Relaxed structures from a DFT study of the reaction O-H* + B(OEt)3 → O-B(OEt)2* + EtOH (first ligand exchange) on α-cristobalite SiO2(101) with 4.9 single silanols per nm²

They can include metastable forms and reference structures, such as a clean host or a free molecule. Learned potentials proposed many of the starting structures, and made any amorphous part.

A slab (BC4H25O66Si32), relaxed in r2SCAN+rVV10 with the first 40 atoms held:
128
Lattice="12.8567 0 0 -2.0524 12.6918 0 0 0 25" pbc="T T F"
H 7.08 2.814 6
H 3.353 5.987 6
H -0.375 9.16 6
H 8.755 12.333 6
H 1.73 0.184 6.474
H 10.859 3.357 6.474
H 7.132 6.53 6.474
H 3.405 9.703 6.474
O 5.86 1.102 7.332
O 2.133 4.275 7.332
O 11.262 7.448 7.332
O 7.535 10.621 7.332
Si 6.589 2.542 7.355
Si 2.862 5.715 7.355
Si -0.866 8.888 7.355
Si 8.264 12.061 7.355
Si 2.254 0.294 7.843
O 9.266 0.518 7.774
Si 11.383 3.467 7.843
O 5.539 3.691 7.774
Si 7.656 6.64 7.843
O 1.812 6.864 7.774
Si 3.929 9.813 7.843
O 10.942 10.037 7.774
O 0 2.816 7.898
O 9.129 5.989 7.898
O 5.402 9.162 7.898
O 1.675 12.335 7.898
Si 5.232 0.017 8.345
O 2.383 1.84 8.29
Si 1.505 3.19 8.345
O 11.512 5.013 8.29
Si 10.634 6.363 8.345
O 7.785 8.186 8.29
Si 6.907 9.536 8.345
O 4.058 11.358 8.29
O 7.806 2.577 8.414
O 4.078 5.75 8.414
O 0.351 8.923 8.414
O 9.48 12.096 8.414
Si 9.108 1.721 8.849
O 10.408 2.678 8.863
Si 5.377 4.891 8.854
O 6.679 5.848 8.864
Si 1.65 8.066 8.854
O 2.954 9.019 8.864
Si 10.777 11.238 8.852
O -0.775 12.191 8.865
O 5.264 0.643 9.83
O 1.531 3.831 9.824
O 10.671 7.009 9.819
O 6.897 10.165 9.835
O 8.936 1.153 10.349
O 10.553 10.67 10.347
O 5.187 4.309 10.35
O 1.454 7.497 10.354
O 0.091 2.154 11.239
O 9.169 5.362 11.205
Si 9.98 6.764 11.248
O 1.736 11.683 11.246
Si 4.588 0.398 11.27
Si 0.865 3.577 11.266
O 5.456 8.532 11.306
Si 6.251 9.943 11.296
O 3.573 1.616 11.581
O -0.163 4.777 11.602
O 8.972 7.98 11.571
O 5.258 11.163 11.662
Si 9.41 1.395 11.879
Si 5.656 4.52 11.887
Si 1.917 7.702 11.893
Si 11.055 10.861 11.875
O 7.133 3.92 12.136
O 3.383 7.078 12.141
O -0.332 10.233 12.059
O 10.871 0.77 12.154
O 9.537 2.965 12.235
O 5.765 6.087 12.254
O 2.035 9.262 12.29
O -1.675 12.422 12.27
O 5.739 0.424 12.407
Si 12.425 1.121 12.382
O 2.024 3.597 12.396
Si 8.676 4.324 12.354
O 11.125 6.756 12.39
Si 4.927 7.459 12.406
O 7.435 9.954 12.401
Si 1.198 10.642 12.377
Si 3.344 2.724 12.741
Si -0.403 5.902 12.743
Si 8.75 9.078 12.741
O 8.337 0.653 12.825
O 4.611 3.726 12.837
O 0.858 6.909 12.829
O 10.018 10.077 12.842
Si 5.041 12.316 12.781
O -0.189 1.808 13.843
O 8.906 5.027 13.81
O 1.362 11.347 13.826
O 5.093 8.074 13.9
O 3.001 1.972 14.146
O 8.428 8.323 14.148
H 0.722 1.772 14.166
H 9.811 4.98 14.15
O -0.745 5.18 14.164
H 8.71 7.404 14.229
O 4.895 11.687 14.243
H 3.334 1.072 14.253
H -0.385 4.298 14.308
H 5.987 8.165 14.252
H 2.066 10.985 14.412
H 2.546 7.781 14.915
H 7.301 10.734 14.943
B 4.635 10.764 15.209
H 1.159 8.808 15.325
O 3.344 10.324 15.349
C 2.053 8.323 15.721
C 6.93 10.876 15.962
O 5.6 10.335 16.061
H 6.888 11.952 16.153
C 2.998 9.326 16.334
H 1.739 7.601 16.476
H 3.913 8.847 16.682
H 7.842 9.103 16.757
H 8.827 10.562 16.899
C 7.81 10.173 16.963
H 2.536 9.848 17.176
H 7.44 10.327 17.977

A slab (BC4H25O66Si32), relaxed in r2SCAN+rVV10 with the first 40 atoms held:
128
Lattice="12.8567 0 0 -2.0524 12.6918 0 0 0 25" pbc="T T F"
H 7.08 2.814 6
H 3.353 5.987 6
H -0.375 9.16 6
H 8.755 12.333 6
H 1.73 0.184 6.474
H 10.859 3.357 6.474
H 7.132 6.53 6.474
H 3.405 9.703 6.474
O 5.86 1.102 7.332
O 2.133 4.275 7.332
O 11.262 7.448 7.332
O 7.535 10.621 7.332
Si 6.589 2.542 7.355
Si 2.862 5.715 7.355
Si -0.866 8.888 7.355
Si 8.264 12.061 7.355
Si 2.254 0.295 7.843
O 9.267 0.518 7.774
Si 11.383 3.467 7.843
O 5.539 3.691 7.774
Si 7.656 6.64 7.843
O 1.812 6.864 7.774
Si 3.929 9.813 7.843
O 10.941 10.037 7.774
O 0 2.816 7.898
O 9.129 5.989 7.898
O 5.402 9.162 7.898
O 1.675 12.335 7.898
Si 5.232 0.017 8.345
O 2.383 1.84 8.29
Si 1.505 3.19 8.345
O 11.512 5.013 8.29
Si 10.634 6.363 8.345
O 7.785 8.186 8.29
Si 6.907 9.536 8.345
O 4.058 11.358 8.29
O 7.806 2.577 8.414
O 4.078 5.75 8.414
O 0.351 8.923 8.414
O 9.481 12.096 8.414
Si 9.109 1.722 8.846
Si 5.379 4.892 8.85
Si 10.775 11.236 8.85
O 10.408 2.679 8.862
O 6.679 5.849 8.863
Si 1.65 8.065 8.857
O 2.953 9.02 8.863
O -0.774 12.188 8.866
O 5.249 0.634 9.837
O 1.535 3.821 9.831
O 10.661 7.02 9.816
O 6.913 10.167 9.83
O 8.942 1.149 10.346
O 5.204 4.295 10.34
O 10.53 10.661 10.338
O 1.459 7.5 10.358
O 9.18 5.377 11.212
Si 4.585 0.406 11.287
O 0.09 2.158 11.256
Si 0.871 3.576 11.276
Si 9.983 6.782 11.254
O 5.445 8.568 11.312
Si 6.257 9.965 11.287
O 1.752 11.685 11.304
O 3.586 1.634 11.612
O -0.15 4.783 11.606
O 8.972 7.99 11.598
O 5.277 11.21 11.604
Si 9.429 1.402 11.869
Si 5.684 4.539 11.867
Si 1.931 7.703 11.898
Si 11.054 10.848 11.858
O -0.342 10.193 12.001
O 7.153 3.926 12.137
O 3.399 7.079 12.133
O 10.879 0.76 12.154
O 9.563 2.973 12.213
O 5.796 6.111 12.194
O -1.657 12.411 12.239
O 2.04 9.263 12.297
O 5.742 0.437 12.424
Si 12.437 1.102 12.383
O 2.022 3.59 12.415
Si 8.697 4.328 12.354
O 11.141 6.774 12.383
Si 4.94 7.468 12.399
O 7.433 9.984 12.397
Si 1.165 10.621 12.39
Si -0.393 5.915 12.742
Si 5.06 12.332 12.745
O 8.344 0.681 12.823
Si 3.369 2.762 12.756
O 4.63 3.77 12.826
O 0.877 6.907 12.838
Si 8.741 9.105 12.752
O 10.02 10.09 12.847
O 8.935 5.005 13.82
O -0.179 1.755 13.859
O 5.128 8.036 13.904
O 1.151 11.264 13.867
H 9.85 4.984 14.136
H 0.723 1.687 14.197
O 3.077 2.06 14.198
O -0.761 5.197 14.16
H 6.036 8.172 14.201
O 8.393 8.379 14.17
O 4.952 11.599 14.174
H -0.348 4.348 14.346
H 8.725 7.485 14.302
H 3.655 1.331 14.449
H 1.963 11.504 14.351
H 7.257 12.55 15.282
B 4.408 11.755 15.413
O 3.113 12.224 15.497
H 6.474 10.201 15.609
H 8.443 11.611 16.191
C 7.435 12.029 16.224
C 6.429 10.92 16.43
O 5.087 11.435 16.537
H 1.425 12.331 16.622
H 4.617 1.877 16.696
C 2.5 12.413 16.793
H 9.441 0.06 17.04
C 4.922 1.07 17.364
H 6.613 10.39 17.365
H 5.999 1.133 17.525
H 2.812 11.603 17.454
H 4.424 1.216 18.324
